Relaxed structures: F-43m ZrCoBi(100) on Fd-3m Si(100)

4 cells of ZrCoBi(100) on 5 of Si(100), with [01-1] along [01-3]; the film is strained by −1.6% and −1.6% in the plane and +0.9% along its normal. The learned potential PET-MAD placed the film on the substrate, for up to three pairs of terminations. DFT then relaxed up to 6 Å on each side of the interface, with the rest of the substrate held and the rest of the film rigid, and the same atoms of each slab alone.

The interface (32 Bi, 32 Co, 10 H, 85 Si and 32 Zr atoms), relaxed in r2SCAN+rVV10:
191
Lattice="3.8403 7.6806 0 -7.6806 3.8403 0 0 0 64" pbc="T T F"
H -1.918 1.659 7.739
H -5.758 5.5 7.739
H -1.918 5.5 7.739
H 1.923 5.5 7.739
H -1.918 9.34 7.739
H -5.766 3.691 8.888
H -1.926 3.691 8.888
H -5.766 7.531 8.888
H -1.926 7.531 8.888
H 1.915 7.531 8.888
Si -1.92 2.223 9.112
Si -5.761 6.063 9.112
Si -1.92 6.063 9.112
Si 1.92 6.063 9.112
Si -1.92 9.904 9.112
Si -0.001 1.895 10.403
Si -3.842 5.736 10.403
Si -0.001 5.736 10.403
Si -3.842 9.576 10.403
Si -0.001 9.576 10.403
Si -3.84 3.818 11.76
Si 0 3.818 11.76
Si -3.84 7.658 11.76
Si 0 7.658 11.76
Si -3.84 11.498 11.76
Si -5.761 3.842 13.116
Si -1.921 3.842 13.116
Si 1.92 3.842 13.116
Si -1.921 7.683 13.116
Si 1.92 7.683 13.116
Si -1.92 1.92 14.47
Si -5.76 5.76 14.47
Si -1.92 5.76 14.47
Si 1.92 5.76 14.47
Si -1.92 9.601 14.47
Si -3.84 1.92 15.828
Si 0 1.92 15.828
Si -3.84 5.76 15.828
Si 0 5.76 15.828
Si -3.84 9.601 15.828
Si 0 0 17.186
Si -3.84 3.84 17.186
Si 0 3.84 17.186
Si -3.84 7.681 17.186
Si 0 7.681 17.186
Si -5.76 3.84 18.544
Si -1.92 3.84 18.544
Si 1.92 3.84 18.544
Si -1.92 7.681 18.544
Si 1.92 7.681 18.544
Si -1.92 1.92 19.901
Si -5.76 5.76 19.901
Si -1.92 5.76 19.901
Si 1.92 5.76 19.901
Si -1.92 9.601 19.901
Si -3.84 1.92 21.259
Si 0 1.92 21.259
Si -3.84 5.76 21.259
Si 0 5.76 21.259
Si -3.84 9.601 21.259
Si 0 0 22.617
Si -3.84 3.84 22.617
Si 0 3.84 22.617
Si -3.84 7.681 22.617
Si 0 7.681 22.617
Si -5.76 3.84 23.975
Si -1.92 3.84 23.975
Si 1.92 3.84 23.975
Si -1.92 7.681 23.975
Si 1.92 7.681 23.975
Si -1.92 1.92 25.332
Si -5.76 5.76 25.332
Si -1.92 5.76 25.332
Si 1.92 5.76 25.332
Si -1.92 9.601 25.332
Si -0.024 1.901 26.704
Si 0.005 5.712 26.697
Si -3.842 5.802 26.687
Si -3.819 9.646 26.691
Si 0 9.581 26.681
Si -3.828 3.841 27.999
Si -0.004 7.65 28.038
Si -3.838 7.745 28.031
Si 0.011 3.792 28.08
Si -7.67 3.853 28.122
Si -1.932 3.853 29.409
Si -5.693 3.98 29.445
Si -5.729 7.687 29.419
Si -1.94 7.662 29.389
Si 1.89 7.558 29.473
Si -1.465 9.645 30.535
Si -2.439 1.886 30.564
Si -4.85 5.872 30.698
Si 1.18 5.65 30.776
Si -2.17 5.769 30.807
Co -5.759 7.633 31.762
Co -0.055 9.552 32.101
Bi 0.857 1.942 33.242
Zr -0.183 4.889 33.16
Zr -3.789 6.57 33.23
Bi -4.809 9.506 33.304
Bi -2.938 3.768 33.429
Bi -1.023 7.679 33.43
Zr 1.931 8.503 33.361
Zr -2.034 10.609 33.389
Co -1.016 2.829 34.901
Co -4.895 4.767 34.901
Co 0.917 6.652 34.892
Co -2.945 8.592 34.925
Zr 0.892 1.877 36.441
Bi -0.062 4.748 36.413
Bi -3.911 6.674 36.433
Zr -2.944 3.796 36.488
Zr 2.812 5.708 36.459
Zr -1.024 7.626 36.49
Bi 1.858 8.591 36.453
Bi -1.99 10.516 36.468
Co 1.855 3.793 38.01
Co -1.986 5.713 38.01
Co 3.775 7.633 38.01
Co -0.066 9.553 38.01
Bi 0.894 1.873 39.566
Bi -2.946 3.793 39.566
Zr -0.066 4.753 39.566
Bi 2.815 5.713 39.566
Zr -3.906 6.673 39.566
Bi -1.026 7.633 39.566
Zr 1.855 8.593 39.566
Zr -1.986 10.513 39.566
Co -1.026 2.833 41.123
Co -4.866 4.753 41.123
Co 0.894 6.673 41.123
Co -2.946 8.593 41.123
Zr 0.894 1.873 42.679
Zr -2.946 3.793 42.679
Bi -0.066 4.753 42.679
Zr 2.815 5.713 42.679
Bi -3.906 6.673 42.679
Zr -1.026 7.633 42.679
Bi 1.855 8.593 42.679
Bi -1.986 10.513 42.679
Co 1.855 3.793 44.235
Co -1.986 5.713 44.235
Co 3.775 7.633 44.235
Co -0.066 9.553 44.235
Bi 0.894 1.873 45.791
Bi -2.946 3.793 45.791
Zr -0.066 4.753 45.791
Bi 2.815 5.713 45.791
Zr -3.906 6.673 45.791
Bi -1.026 7.633 45.791
Zr 1.855 8.593 45.791
Zr -1.986 10.513 45.791
Co -1.026 2.833 47.348
Co -4.866 4.753 47.348
Co 0.894 6.673 47.348
Co -2.946 8.593 47.348
Zr 0.894 1.873 48.904
Zr -2.946 3.793 48.904
Bi -0.066 4.753 48.904
Zr 2.815 5.713 48.904
Bi -3.906 6.673 48.904
Zr -1.026 7.633 48.904
Bi 1.855 8.593 48.904
Bi -1.986 10.513 48.904
Co 1.855 3.793 50.46
Co -1.986 5.713 50.46
Co 3.775 7.633 50.46
Co -0.066 9.553 50.46
Bi 0.897 1.881 51.957
Bi -2.951 3.788 51.958
Bi 2.809 5.708 51.958
Bi -1.023 7.642 51.957
Zr -0.076 4.757 52.07
Zr -3.899 6.67 52.071
Zr 1.861 8.59 52.071
Zr -1.997 10.517 52.07
Co -1.026 2.834 53.54
Co -4.869 4.755 53.54
Co 0.891 6.675 53.54
Co -2.946 8.594 53.54
Zr 0.794 1.683 54.944
Zr -2.854 3.987 54.945
Zr 2.906 5.907 54.945
Zr -1.126 7.443 54.944
Bi 0.129 4.658 55.322
Bi -4.111 6.778 55.33
Bi 1.649 8.698 55.33
Bi -1.791 10.418 55.322
Co -1.992 5.711 56.343
Co 3.768 7.631 56.343

The strained slab of F-43m ZrCoBi(100) alone (32 Bi, 32 Co and 32 Zr atoms), relaxed in r2SCAN+rVV10:
96
Lattice="3.8403 7.6806 0 -7.6806 3.8403 0 0 0 38.4" pbc="T T F"
Co 1.883 3.784 7.109
Co -0.037 9.544 7.109
Bi 0.821 1.662 8.124
Bi -2.817 3.987 8.123
Bi 2.943 5.907 8.123
Bi -1.099 7.423 8.124
Zr 0.138 4.657 8.443
Zr -4.055 6.753 8.443
Zr 1.706 8.673 8.443
Zr -1.782 10.417 8.443
Co -0.998 2.824 9.896
Co -4.838 4.743 9.896
Co 0.922 6.663 9.896
Co -2.918 8.584 9.896
Zr 0.929 1.878 11.365
Zr -2.926 3.769 11.365
Zr 2.834 5.689 11.365
Zr -0.991 7.639 11.365
Bi -0.051 4.75 11.467
Bi -3.866 6.658 11.467
Bi 1.894 8.578 11.467
Bi -1.971 10.51 11.467
Co 1.881 3.783 12.974
Co -1.959 5.703 12.974
Co 3.801 7.623 12.974
Co -0.039 9.543 12.974
Bi 0.921 1.863 14.53
Bi -2.919 3.783 14.53
Zr -0.039 4.743 14.53
Bi 2.841 5.703 14.53
Zr -3.879 6.663 14.53
Bi -0.999 7.623 14.53
Zr 1.881 8.583 14.53
Zr -1.959 10.503 14.53
Co -0.999 2.823 16.086
Co -4.839 4.743 16.086
Co 0.921 6.663 16.086
Co -2.919 8.583 16.086
Zr 0.921 1.863 17.642
Zr -2.919 3.783 17.642
Bi -0.039 4.743 17.642
Zr 2.841 5.703 17.642
Bi -3.879 6.663 17.642
Zr -0.999 7.623 17.642
Bi 1.881 8.583 17.642
Bi -1.959 10.503 17.642
Co 1.881 3.783 19.199
Co -1.959 5.703 19.199
Co 3.801 7.623 19.199
Co -0.039 9.543 19.199
Bi 0.921 1.863 20.755
Bi -2.919 3.783 20.755
Zr -0.039 4.743 20.755
Bi 2.841 5.703 20.755
Zr -3.879 6.663 20.755
Bi -0.999 7.623 20.755
Zr 1.881 8.583 20.755
Zr -1.959 10.503 20.755
Co -0.999 2.823 22.311
Co -4.839 4.743 22.311
Co 0.921 6.663 22.311
Co -2.919 8.583 22.311
Zr 0.921 1.863 23.867
Zr -2.919 3.783 23.867
Bi -0.039 4.743 23.867
Zr 2.841 5.703 23.867
Bi -3.879 6.663 23.867
Zr -0.999 7.623 23.867
Bi 1.881 8.583 23.867
Bi -1.959 10.503 23.867
Co 1.881 3.783 25.424
Co -1.959 5.703 25.424
Co 3.801 7.623 25.424
Co -0.039 9.543 25.424
Bi 0.924 1.871 26.921
Bi -2.924 3.778 26.922
Bi 2.836 5.698 26.922
Bi -0.996 7.632 26.921
Zr -0.05 4.747 27.033
Zr -3.873 6.66 27.035
Zr 1.888 8.58 27.035
Zr -1.97 10.507 27.033
Co -1 2.824 28.504
Co -4.843 4.745 28.503
Co 0.918 6.665 28.503
Co -2.92 8.584 28.504
Zr 0.821 1.673 29.907
Zr -2.827 3.977 29.909
Zr 2.933 5.897 29.909
Zr -1.099 7.433 29.907
Bi 0.156 4.648 30.286
Bi -4.085 6.768 30.294
Bi 1.676 8.688 30.294
Bi -1.764 10.408 30.286
Co -1.965 5.701 31.307
Co 3.795 7.621 31.307
